Relaxed structures from a DFT study of MoCpCl adsorbed on Mo(110)

They can include metastable forms and reference structures, such as a clean host or a free molecule. Learned potentials proposed many of the starting structures, and made any amorphous part.

A slab (C5ClH5Mo65), relaxed in rev-vdW-DF2 with the first 32 atoms held:
76
Lattice="10.9074 0 0 -3.6358 10.2836 0 0 0 22.5" pbc="T T F"
Mo 0 0 6
Mo 2.727 0 6
Mo 5.454 0 6
Mo 8.181 0 6
Mo -0.909 2.571 6
Mo 1.818 2.571 6
Mo 4.545 2.571 6
Mo 7.272 2.571 6
Mo -1.818 5.142 6
Mo 0.909 5.142 6
Mo 3.636 5.142 6
Mo 6.363 5.142 6
Mo -2.727 7.713 6
Mo 0 7.713 6
Mo 2.727 7.713 6
Mo 5.454 7.713 6
Mo 0.909 1.285 8.226
Mo 3.636 1.285 8.226
Mo 6.363 1.285 8.226
Mo 9.089 1.285 8.226
Mo 0 3.856 8.226
Mo 2.727 3.856 8.226
Mo 5.454 3.856 8.226
Mo 8.181 3.856 8.226
Mo -0.909 6.427 8.226
Mo 1.818 6.427 8.226
Mo 4.545 6.427 8.226
Mo 7.272 6.427 8.226
Mo -1.818 8.998 8.226
Mo 0.909 8.998 8.226
Mo 3.636 8.998 8.226
Mo 6.363 8.998 8.226
Mo -0.885 2.586 10.438
Mo 1.858 2.603 10.412
Mo 2.722 0.016 10.46
Mo 8.188 0.007 10.476
Mo 4.577 2.559 10.475
Mo 7.289 2.573 10.46
Mo -1.819 5.142 10.462
Mo 3.648 5.142 10.475
Mo 6.365 5.134 10.456
Mo 0.908 5.156 10.458
Mo -0.009 7.719 10.461
Mo 2.705 7.715 10.451
Mo 5.416 7.716 10.46
Mo 8.148 7.705 10.462
Mo 1.82 10.282 10.489
Mo 7.27 10.26 10.458
Mo 3.624 1.294 12.643
Mo 0.9 1.386 12.57
Mo 5.484 3.844 12.616
Mo -0.014 3.898 12.613
Mo 2.72 3.851 12.578
Mo 8.169 3.867 12.595
Mo -0.907 6.371 12.613
Mo 1.795 6.413 12.587
Mo 4.553 6.385 12.573
Mo 7.267 6.413 12.596
Mo 0.87 8.928 12.621
Mo 6.417 1.304 12.718
Mo 9.093 1.282 12.673
Mo -1.839 8.936 12.664
Mo 3.57 8.965 12.698
Mo 6.385 9.001 12.758
Mo 0.589 0.025 14.465
C 7.991 0.956 14.664
C 5.515 10.232 14.716
C 6.751 0.15 14.76
C 4.853 8.875 14.755
Cl -0.47 9.963 14.756
C 3.443 9.041 14.951
H 5.82 0.558 15.171
H 5.376 8.002 15.153
H 8.08 1.846 15.295
H 2.783 8.301 15.4
H 9.759 0.146 15.654

A slab (C5ClH5Mo65), relaxed in rev-vdW-DF2 with the first 32 atoms held:
76
Lattice="10.9074 0 0 -3.6358 10.2836 0 0 0 22.5" pbc="T T F"
Mo 0 0 6
Mo 2.727 0 6
Mo 5.454 0 6
Mo 8.181 0 6
Mo -0.909 2.571 6
Mo 1.818 2.571 6
Mo 4.545 2.571 6
Mo 7.272 2.571 6
Mo -1.818 5.142 6
Mo 0.909 5.142 6
Mo 3.636 5.142 6
Mo 6.363 5.142 6
Mo -2.727 7.713 6
Mo 0 7.713 6
Mo 2.727 7.713 6
Mo 5.454 7.713 6
Mo 0.909 1.285 8.226
Mo 3.636 1.285 8.226
Mo 6.363 1.285 8.226
Mo 9.089 1.285 8.226
Mo 0 3.856 8.226
Mo 2.727 3.856 8.226
Mo 5.454 3.856 8.226
Mo 8.181 3.856 8.226
Mo -0.909 6.427 8.226
Mo 1.818 6.427 8.226
Mo 4.545 6.427 8.226
Mo 7.272 6.427 8.226
Mo -1.818 8.998 8.226
Mo 0.909 8.998 8.226
Mo 3.636 8.998 8.226
Mo 6.363 8.998 8.226
Mo 1.789 2.551 10.445
Mo 9.972 2.557 10.435
Mo 6.369 5.162 10.435
Mo 2.751 7.741 10.434
Mo 5.452 0.006 10.472
Mo 8.181 0.005 10.468
Mo 4.513 2.566 10.462
Mo 7.251 2.572 10.463
Mo -1.808 5.132 10.467
Mo 0.91 5.121 10.472
Mo 3.636 5.147 10.499
Mo -2.718 7.713 10.466
Mo 0.014 7.722 10.464
Mo 5.45 7.718 10.467
Mo -0.908 10.261 10.45
Mo 7.267 10.274 10.469
Mo 0.884 1.262 12.57
Mo 3.655 1.309 12.636
Mo 6.385 1.292 12.633
Mo 9.079 1.285 12.584
Mo 8.198 3.894 12.623
Mo 1.832 6.488 12.633
Mo 7.263 6.487 12.559
Mo -1.79 8.987 12.61
Mo 0.899 9.044 12.624
Mo 3.628 8.988 12.596
Mo 6.35 8.998 12.612
Mo 0.019 3.799 12.698
Mo 5.563 3.917 12.663
Mo 4.525 6.423 12.669
Mo -0.924 6.454 12.663
Mo 2.71 3.785 12.791
C 5.176 2.458 14.534
Mo 1.267 5.039 14.502
C 3.667 2.609 14.615
C 4.744 4.762 14.717
C 5.794 3.76 14.832
C 3.406 4.085 14.85
Cl -1.206 4.902 14.792
H 5.654 1.552 14.957
H 4.886 5.774 15.131
H 3.095 1.922 15.252
H 6.737 3.87 15.368
H 2.857 4.295 15.815

A slab (C5ClH5Mo65), relaxed in rev-vdW-DF2 with the first 32 atoms held:
76
Lattice="10.9074 0 0 -3.6358 10.2836 0 0 0 22.5" pbc="T T F"
Mo 0 0 6
Mo 2.727 0 6
Mo 5.454 0 6
Mo 8.181 0 6
Mo -0.909 2.571 6
Mo 1.818 2.571 6
Mo 4.545 2.571 6
Mo 7.272 2.571 6
Mo -1.818 5.142 6
Mo 0.909 5.142 6
Mo 3.636 5.142 6
Mo 6.363 5.142 6
Mo -2.727 7.713 6
Mo 0 7.713 6
Mo 2.727 7.713 6
Mo 5.454 7.713 6
Mo 0.909 1.285 8.226
Mo 3.636 1.285 8.226
Mo 6.363 1.285 8.226
Mo 9.089 1.285 8.226
Mo 0 3.856 8.226
Mo 2.727 3.856 8.226
Mo 5.454 3.856 8.226
Mo 8.181 3.856 8.226
Mo -0.909 6.427 8.226
Mo 1.818 6.427 8.226
Mo 4.545 6.427 8.226
Mo 7.272 6.427 8.226
Mo -1.818 8.998 8.226
Mo 0.909 8.998 8.226
Mo 3.636 8.998 8.226
Mo 6.363 8.998 8.226
Mo -0.897 2.604 10.448
Mo 1.841 2.592 10.428
Mo -1.813 5.166 10.434
Mo 5.44 7.69 10.421
Mo 1.803 10.256 10.432
Mo 0.004 0.016 10.464
Mo 4.547 2.551 10.467
Mo 7.298 2.571 10.477
Mo 3.643 5.135 10.465
Mo 6.375 5.129 10.479
Mo 0.911 5.156 10.472
Mo -2.73 7.721 10.463
Mo -0.023 7.722 10.491
Mo 2.723 7.714 10.476
Mo -0.916 10.281 10.47
Mo 4.536 10.279 10.482
Mo 6.341 1.239 12.646
Mo 0.927 1.255 12.609
Mo 3.634 1.273 12.613
Mo 0.016 3.897 12.567
Mo 2.747 3.851 12.598
Mo -0.93 6.439 12.588
Mo 1.826 6.427 12.612
Mo 4.484 6.433 12.578
Mo 7.248 6.381 12.599
Mo 6.346 8.906 12.584
Mo 0.889 9.038 12.595
Mo 3.634 9.002 12.649
Mo 8.238 3.835 12.709
Mo 5.415 3.867 12.668
Mo 9.173 1.298 12.779
Mo -1.882 9.017 12.762
Mo 7.522 2.217 14.515
C 0.831 0.112 14.659
C -0.162 1.24 14.659
C 7.312 9.135 14.693
C 5.873 9.49 14.738
Cl 6.807 4.597 14.801
C 9.371 0.687 14.883
H 0.102 2.166 15.177
H 1.7 0.213 15.317
H 7.677 8.273 15.257
H 5.172 8.83 15.259
H 8.853 1.047 15.82

A slab (C5ClH5Mo65), relaxed in rev-vdW-DF2 with the first 32 atoms held:
76
Lattice="10.9074 0 0 -3.6358 10.2836 0 0 0 22.5" pbc="T T F"
Mo 0 0 6
Mo 2.727 0 6
Mo 5.454 0 6
Mo 8.181 0 6
Mo -0.909 2.571 6
Mo 1.818 2.571 6
Mo 4.545 2.571 6
Mo 7.272 2.571 6
Mo -1.818 5.142 6
Mo 0.909 5.142 6
Mo 3.636 5.142 6
Mo 6.363 5.142 6
Mo -2.727 7.713 6
Mo 0 7.713 6
Mo 2.727 7.713 6
Mo 5.454 7.713 6
Mo 0.909 1.285 8.226
Mo 3.636 1.285 8.226
Mo 6.363 1.285 8.226
Mo 9.089 1.285 8.226
Mo 0 3.856 8.226
Mo 2.727 3.856 8.226
Mo 5.454 3.856 8.226
Mo 8.181 3.856 8.226
Mo -0.909 6.427 8.226
Mo 1.818 6.427 8.226
Mo 4.545 6.427 8.226
Mo 7.272 6.427 8.226
Mo -1.818 8.998 8.226
Mo 0.909 8.998 8.226
Mo 3.636 8.998 8.226
Mo 6.363 8.998 8.226
Mo 0.011 0.015 10.442
Mo 1.79 2.546 10.434
Mo 7.271 2.581 10.446
Mo 3.622 5.161 10.438
Mo -0.001 7.709 10.445
Mo 2.756 7.729 10.45
Mo 8.194 0.029 10.456
Mo 4.559 2.56 10.463
Mo 9.984 2.579 10.469
Mo 0.9 5.114 10.468
Mo 9.081 5.143 10.494
Mo 6.345 5.155 10.489
Mo -2.717 7.716 10.451
Mo 5.476 7.731 10.453
Mo -0.899 10.276 10.459
Mo 1.838 10.272 10.467
Mo 3.656 1.237 12.627
Mo 0.907 1.286 12.556
Mo 6.376 1.268 12.615
Mo 9.07 1.321 12.579
Mo 2.774 3.769 12.591
Mo 5.485 3.769 12.607
Mo 8.167 3.85 12.605
Mo -0.992 6.475 12.611
Mo 1.729 6.487 12.604
Mo -1.793 8.975 12.596
Mo 0.878 9.031 12.617
Mo 6.354 8.955 12.608
Mo 4.464 6.357 12.724
Mo 3.672 8.997 12.708
Mo 0.036 3.878 12.78
Mo 7.208 6.441 12.753
Mo 2.429 5.17 14.486
C 5.839 6.425 14.688
C 6.429 7.793 14.66
C 5.287 8.763 14.683
C 4.049 7.975 14.76
C 4.354 6.529 14.914
H 6.362 5.605 15.191
H 3.137 8.375 15.215
Cl 0.379 4.108 15.294
H 7.296 8.023 15.285
H 5.386 9.687 15.257
H 3.981 5.998 15.835

A slab (C5ClH5Mo65), relaxed in rev-vdW-DF2 with the first 32 atoms held:
76
Lattice="10.9074 0 0 -3.6358 10.2836 0 0 0 22.5" pbc="T T F"
Mo 0 0 6
Mo 2.727 0 6
Mo 5.454 0 6
Mo 8.181 0 6
Mo -0.909 2.571 6
Mo 1.818 2.571 6
Mo 4.545 2.571 6
Mo 7.272 2.571 6
Mo -1.818 5.142 6
Mo 0.909 5.142 6
Mo 3.636 5.142 6
Mo 6.363 5.142 6
Mo -2.727 7.713 6
Mo 0 7.713 6
Mo 2.727 7.713 6
Mo 5.454 7.713 6
Mo 0.909 1.285 8.226
Mo 3.636 1.285 8.226
Mo 6.363 1.285 8.226
Mo 9.089 1.285 8.226
Mo 0 3.856 8.226
Mo 2.727 3.856 8.226
Mo 5.454 3.856 8.226
Mo 8.181 3.856 8.226
Mo -0.909 6.427 8.226
Mo 1.818 6.427 8.226
Mo 4.545 6.427 8.226
Mo 7.272 6.427 8.226
Mo -1.818 8.998 8.226
Mo 0.909 8.998 8.226
Mo 3.636 8.998 8.226
Mo 6.363 8.998 8.226
Mo 1.812 2.541 10.449
Mo 6.369 5.169 10.444
Mo 5.478 7.768 10.409
Mo -0.91 10.251 10.428
Mo -0.001 0.013 10.472
Mo 8.157 0.026 10.478
Mo 4.533 2.578 10.486
Mo 7.252 2.583 10.476
Mo 9.986 2.567 10.458
Mo -1.817 5.14 10.466
Mo 0.916 5.105 10.467
Mo 3.622 5.113 10.468
Mo -2.713 7.712 10.455
Mo 0.016 7.702 10.474
Mo 2.747 7.707 10.454
Mo 1.822 10.274 10.476
Mo 4.653 6.486 12.53
Mo 0.875 1.282 12.583
Mo 3.636 1.271 12.589
Mo 9.065 1.316 12.609
Mo -0.001 3.839 12.609
Mo 8.196 3.865 12.592
Mo -0.938 6.42 12.605
Mo 7.319 6.45 12.617
Mo -1.816 8.984 12.585
Mo 0.876 8.967 12.605
Mo 3.635 9 12.645
Mo 6.369 8.991 12.576
Mo 5.482 3.91 12.731
Mo 1.813 6.373 12.669
Mo 6.314 1.353 12.755
Mo 2.671 3.829 12.804
Mo 3.592 5.571 14.491
C 4.736 1.434 14.63
C 3.362 2.05 14.68
C 5.701 2.566 14.689
Cl 2.399 7.857 14.78
C 4.936 3.811 15.066
H 4.917 0.535 15.229
H 2.569 1.469 15.164
H 6.651 2.437 15.22
C 3.495 3.46 15.159
H 5.432 4.431 15.832
H 2.902 3.694 16.061

A slab (C5ClH5Mo65), relaxed in rev-vdW-DF2 with the first 32 atoms held:
76
Lattice="10.9074 0 0 -3.6358 10.2836 0 0 0 22.5" pbc="T T F"
Mo 0 0 6
Mo 2.727 0 6
Mo 5.454 0 6
Mo 8.181 0 6
Mo -0.909 2.571 6
Mo 1.818 2.571 6
Mo 4.545 2.571 6
Mo 7.272 2.571 6
Mo -1.818 5.142 6
Mo 0.909 5.142 6
Mo 3.636 5.142 6
Mo 6.363 5.142 6
Mo -2.727 7.713 6
Mo 0 7.713 6
Mo 2.727 7.713 6
Mo 5.454 7.713 6
Mo 0.909 1.285 8.226
Mo 3.636 1.285 8.226
Mo 6.363 1.285 8.226
Mo 9.089 1.285 8.226
Mo 0 3.856 8.226
Mo 2.727 3.856 8.226
Mo 5.454 3.856 8.226
Mo 8.181 3.856 8.226
Mo -0.909 6.427 8.226
Mo 1.818 6.427 8.226
Mo 4.545 6.427 8.226
Mo 7.272 6.427 8.226
Mo -1.818 8.998 8.226
Mo 0.909 8.998 8.226
Mo 3.636 8.998 8.226
Mo 6.363 8.998 8.226
Mo 4.537 2.549 10.433
Mo 0.928 5.165 10.426
Mo -2.715 7.736 10.436
Mo 4.528 10.258 10.432
Mo 2.718 0.008 10.473
Mo 10.896 0.006 10.48
Mo 1.807 2.582 10.481
Mo 7.271 2.552 10.458
Mo 9.994 2.578 10.458
Mo 3.638 5.136 10.475
Mo -1.807 5.155 10.464
Mo 6.373 5.151 10.456
Mo 0.007 7.715 10.473
Mo 2.741 7.701 10.485
Mo 5.461 7.706 10.482
Mo 1.82 10.273 10.473
Mo 3.625 1.279 12.591
Mo 6.367 1.28 12.628
Mo 9.089 1.278 12.639
Mo 5.436 3.824 12.597
Mo 2.718 3.863 12.603
Mo -0.886 6.443 12.586
Mo 1.839 6.404 12.599
Mo 7.232 6.39 12.65
Mo -1.83 8.982 12.6
Mo 0.91 9.007 12.598
Mo 3.669 8.995 12.6
Mo 6.367 8.982 12.607
Mo 0.959 1.247 12.748
Mo -0.009 3.865 12.653
Mo 8.145 3.904 12.74
Mo 4.571 6.439 12.705
Mo 9.929 2.592 14.5
C 6.544 3.31 14.643
C 7.739 5.35 14.677
C 6.279 5.684 14.712
C 5.55 4.391 14.754
C 7.925 3.865 14.886
H 6.316 2.308 15.04
H 8.459 6.015 15.163
Cl 0.893 1.295 15.308
H 4.652 4.272 15.363
H 5.944 6.503 15.358
H 8.404 3.562 15.86
